Relaxed structures: P63/mcm Ti5Si3(10-10) on Fd-3m HfMo2(110)

1 cell of Ti5Si3(10-10) on 1 of HfMo2(110), with [0001] along [1-10]; the film is strained by +4.4% and +1.3% in the plane and −1.3% along its normal. The learned potential PET-MAD placed the film on the substrate, for up to three pairs of terminations. DFT then relaxed up to 6 Å on each side of the interface, with the rest of the substrate held and the rest of the film rigid, and the same atoms of each slab alone.

The interface (10 Hf, 20 Mo, 12 Si and 20 Ti atoms), relaxed in r2SCAN+rVV10:
62
Lattice="5.3282 0 0 0 7.5353 0 0 0 38.4" pbc="T T F"
Hf 0.004 1.958 7.219
Mo 1.347 4.705 7.167
Mo 4.012 4.718 7.173
Hf 2.664 7.462 7.22
Mo 2.671 2.847 8.306
Mo 0.002 6.579 8.312
Mo 1.33 0.94 9.676
Mo 3.995 0.946 9.676
Hf 0.001 3.805 9.731
Hf 2.663 5.62 9.733
Mo 2.662 2.804 11.057
Mo 5.327 6.613 11.059
Hf 2.664 0 12.357
Hf 0 1.884 12.357
Mo 1.332 4.71 12.357
Mo 3.996 4.71 12.357
Mo 2.664 2.826 13.69
Mo 0 6.593 13.69
Mo 1.332 0.942 15.024
Mo 3.996 0.941 15.024
Hf 0 3.766 15.016
Hf 2.664 5.653 15.016
Mo 2.664 2.82 16.322
Mo 0 6.599 16.322
Hf 2.664 0.003 17.726
Hf 0 1.88 17.726
Mo 1.332 4.709 17.656
Mo 3.996 4.709 17.656
Mo 2.663 2.811 18.931
Mo 0 6.607 18.931
Ti 0 3.815 20.193
Ti 2.664 5.603 20.193
Ti 1.331 0.943 20.577
Ti 3.995 0.94 20.577
Si 2.667 3.213 21.304
Si 0.002 6.205 21.304
Si 5.325 2.404 22.474
Si 2.661 7.014 22.474
Ti 1.332 4.708 22.949
Ti 3.996 4.71 22.95
Ti 5.326 0.036 23.5
Ti 2.662 1.846 23.501
Ti 5.328 2.864 25.007
Si 2.664 3.87 25.044
Si 0 5.549 25.043
Ti 2.664 6.555 25.007
Ti 0.002 0.019 26.623
Ti 2.661 1.867 26.628
Ti 1.332 4.711 27.154
Ti 3.997 4.71 27.155
Si 0 2.431 27.52
Si 2.667 6.989 27.521
Si 2.664 3.233 28.903
Si 5.327 6.189 28.9
Ti 1.332 0.943 29.247
Ti 3.997 0.944 29.252
Ti 0 3.771 29.78
Ti 2.665 5.652 29.781
Ti 2.665 2.604 31.308
Ti 5.325 6.821 31.305
Si 2.659 0.05 31.36
Si 0.004 1.841 31.358

The strained slab of P63/mcm Ti5Si3(10-10) alone (12 Si and 20 Ti atoms), relaxed in r2SCAN+rVV10:
32
Lattice="5.3282 0 0 0 7.5353 0 0 0 24" pbc="T T F"
Ti 5.328 3.65 6.581
Ti 2.664 5.765 6.583
Si 2.664 3.211 6.91
Si 5.328 6.204 6.904
Ti 1.331 0.94 7.034
Ti 3.995 0.94 7.033
Si 5.327 2.379 8.739
Si 2.663 7.036 8.739
Ti 1.331 4.707 8.902
Ti 3.996 4.708 8.903
Ti 2.663 1.936 9.471
Ti 5.327 7.479 9.468
Ti 5.327 2.905 11.15
Si 2.663 3.877 11.102
Si 0 5.54 11.101
Ti 2.664 6.511 11.15
Ti 0.001 0.018 12.709
Ti 2.66 1.866 12.715
Ti 1.331 4.709 13.241
Ti 3.996 4.708 13.242
Si 5.327 2.429 13.607
Si 2.667 6.988 13.608
Si 2.663 3.232 14.99
Si 5.326 6.187 14.987
Ti 1.331 0.942 15.334
Ti 3.996 0.943 15.339
Ti 0 3.77 15.867
Ti 2.664 5.651 15.868
Si 2.659 0.049 17.447
Si 0.004 1.84 17.445
Ti 2.664 2.602 17.395
Ti 5.324 6.82 17.392

The interface (10 Hf, 20 Mo, 12 Si and 20 Ti atoms), relaxed in r2SCAN+rVV10:
62
Lattice="5.3282 0 0 0 7.5353 0 0 0 38.4" pbc="T T F"
Mo 2.678 2.856 7.034
Mo 0.01 6.558 7.029
Mo 1.338 0.939 8.126
Mo 4 0.94 8.13
Hf 0.005 3.778 8.203
Hf 2.67 5.647 8.198
Mo 2.667 2.85 9.48
Mo 0.004 6.57 9.482
Hf 2.665 0.003 10.796
Hf 0 1.888 10.798
Mo 1.333 4.71 10.817
Mo 3.997 4.71 10.816
Mo 2.664 2.826 12.12
Mo 0 6.593 12.12
Mo 1.332 0.942 13.452
Mo 3.996 0.942 13.452
Hf 0 3.768 13.452
Hf 2.664 5.651 13.452
Mo 2.664 2.842 14.77
Mo 0 6.575 14.769
Hf 0 1.885 16.093
Mo 1.332 4.708 16.141
Mo 3.996 4.708 16.141
Hf 2.664 7.53 16.093
Mo 2.665 2.849 17.478
Mo 5.328 6.565 17.478
Mo 1.332 0.939 18.669
Mo 3.996 0.939 18.674
Hf 0.001 3.793 18.761
Hf 2.663 5.62 18.761
Ti 2.667 2.752 20.442
Ti 5.324 6.66 20.442
Si 2.658 0.039 20.636
Si 0.006 1.836 20.636
Ti 0.002 3.792 22.159
Ti 2.666 5.618 22.159
Ti 1.333 0.938 22.681
Ti 3.997 0.936 22.675
Si 2.668 3.214 23.001
Si 0.001 6.195 23.001
Si 5.325 2.417 24.411
Si 2.666 6.992 24.411
Ti 1.333 4.703 24.761
Ti 3.997 4.705 24.762
Ti 2.663 1.875 25.296
Ti 0.002 7.534 25.296
Ti 5.327 2.847 26.893
Si 2.665 3.882 26.893
Si 0.002 5.526 26.893
Ti 2.667 6.561 26.894
Ti 2.665 1.89 28.479
Ti 0 7.514 28.481
Ti 1.334 4.703 29.067
Ti 3.998 4.702 29.069
Si 0.003 2.386 29.324
Si 2.667 7.021 29.325
Si 2.665 3.232 30.916
Si 0.004 6.175 30.92
Ti 1.333 0.937 31.043
Ti 3.998 0.938 31.044
Ti 5.327 3.668 31.479
Ti 2.667 5.741 31.48

The strained slab of P63/mcm Ti5Si3(10-10) alone (12 Si and 20 Ti atoms), relaxed in r2SCAN+rVV10:
32
Lattice="5.3282 0 0 0 7.5353 0 0 0 24" pbc="T T F"
Si 2.663 0.074 6.495
Si 0.006 1.787 6.495
Ti 2.67 2.634 6.572
Ti 5.327 6.763 6.572
Ti 0.003 3.74 8.101
Ti 2.666 5.656 8.101
Ti 1.335 0.93 8.62
Ti 3.999 0.93 8.618
Si 2.667 3.233 8.984
Si 0.002 6.163 8.984
Si 0.002 2.405 10.373
Si 2.668 6.991 10.373
Ti 1.335 4.698 10.738
Ti 3.999 4.698 10.739
Ti 2.666 1.862 11.282
Ti 0.003 7.534 11.283
Ti 5.328 2.84 12.863
Si 2.666 3.876 12.863
Si 0.003 5.52 12.862
Ti 2.669 6.555 12.863
Ti 2.666 1.884 14.449
Ti 0.001 7.508 14.451
Ti 1.335 4.697 15.037
Ti 3.999 4.696 15.039
Si 0.004 2.379 15.294
Si 2.668 7.015 15.294
Si 2.667 3.226 16.886
Si 0.005 6.168 16.89
Ti 1.334 0.931 17.013
Ti 3.999 0.932 17.013
Ti 0 3.662 17.449
Ti 2.668 5.734 17.449

The interface (10 Hf, 20 Mo, 12 Si and 20 Ti atoms), relaxed in r2SCAN+rVV10:
62
Lattice="5.3282 0 0 0 7.5353 0 0 0 38.4" pbc="T T F"
Hf 0.004 1.958 7.226
Mo 1.347 4.705 7.174
Mo 4.012 4.718 7.181
Hf 2.664 7.462 7.227
Mo 2.671 2.847 8.313
Mo 0.002 6.579 8.319
Mo 1.33 0.94 9.683
Mo 3.995 0.946 9.683
Hf 0.001 3.805 9.738
Hf 2.663 5.62 9.74
Mo 2.662 2.804 11.065
Mo 5.327 6.613 11.066
Hf 2.664 0 12.365
Hf 0 1.884 12.365
Mo 1.332 4.71 12.365
Mo 3.996 4.71 12.365
Mo 2.664 2.826 13.697
Mo 0 6.593 13.697
Mo 1.332 0.942 14.985
Mo 3.996 0.941 14.985
Hf 0 3.791 15.07
Hf 2.664 5.628 15.069
Mo 2.664 2.85 16.331
Mo 0 6.567 16.33
Hf 2.664 0.039 17.555
Hf 5.328 1.843 17.555
Mo 1.332 4.709 17.865
Mo 3.996 4.709 17.865
Mo 2.663 2.696 18.893
Mo 0 6.722 18.893
Si 5.327 3.246 19.859
Si 2.664 6.172 19.858
Ti 1.331 0.941 20.356
Ti 3.995 0.941 20.354
Ti 2.665 3.844 21.118
Ti 5.327 5.573 21.118
Si 5.325 0.147 22.523
Si 2.665 1.734 22.523
Ti 0 2.796 22.477
Ti 2.662 6.62 22.476
Ti 2.663 3.775 24.085
Ti 5.326 5.642 24.085
Ti 1.331 0.941 24.643
Ti 3.995 0.94 24.644
Si 0 3.221 25
Si 2.661 6.195 24.999
Si 2.663 2.429 26.363
Si 5.328 6.988 26.365
Ti 1.331 4.709 26.738
Ti 3.995 4.709 26.739
Ti 2.661 0.023 27.265
Ti 5.325 1.859 27.265
Ti 2.663 2.848 28.831
Si 5.328 3.845 28.847
Si 2.662 5.573 28.846
Ti 5.328 6.572 28.832
Ti 5.326 1.886 30.48
Ti 2.663 7.531 30.477
Ti 1.329 4.713 30.908
Ti 3.99 4.709 30.905
Si 2.66 2.468 31.34
Si 5.324 6.952 31.343

The strained slab of P63/mcm Ti5Si3(10-10) alone (12 Si and 20 Ti atoms), relaxed in r2SCAN+rVV10:
32
Lattice="5.3282 0 0 0 7.5353 0 0 0 25.6" pbc="T T F"
Si 0 3.194 7.138
Si 2.665 6.206 7.138
Ti 1.331 0.932 7.518
Ti 3.996 0.933 7.52
Ti 2.665 3.767 7.999
Ti 0 5.632 8
Si 0.001 0.067 9.607
Si 2.662 1.797 9.607
Ti 5.327 2.745 9.642
Ti 2.664 6.653 9.642
Ti 2.662 3.777 11.217
Ti 5.326 5.621 11.217
Ti 1.331 0.931 11.73
Ti 3.995 0.931 11.729
Si 0 3.211 12.118
Si 2.661 6.186 12.117
Si 2.663 2.419 13.481
Si 5.327 6.979 13.483
Ti 1.331 4.7 13.855
Ti 3.994 4.7 13.857
Ti 2.661 0.014 14.383
Ti 5.325 1.85 14.383
Ti 2.663 2.838 15.948
Si 5.328 3.836 15.965
Si 2.662 5.564 15.963
Ti 5.328 6.562 15.95
Ti 5.326 1.877 17.598
Ti 2.663 7.521 17.595
Ti 1.329 4.704 18.026
Ti 3.99 4.699 18.023
Si 2.66 2.459 18.458
Si 5.324 6.942 18.46
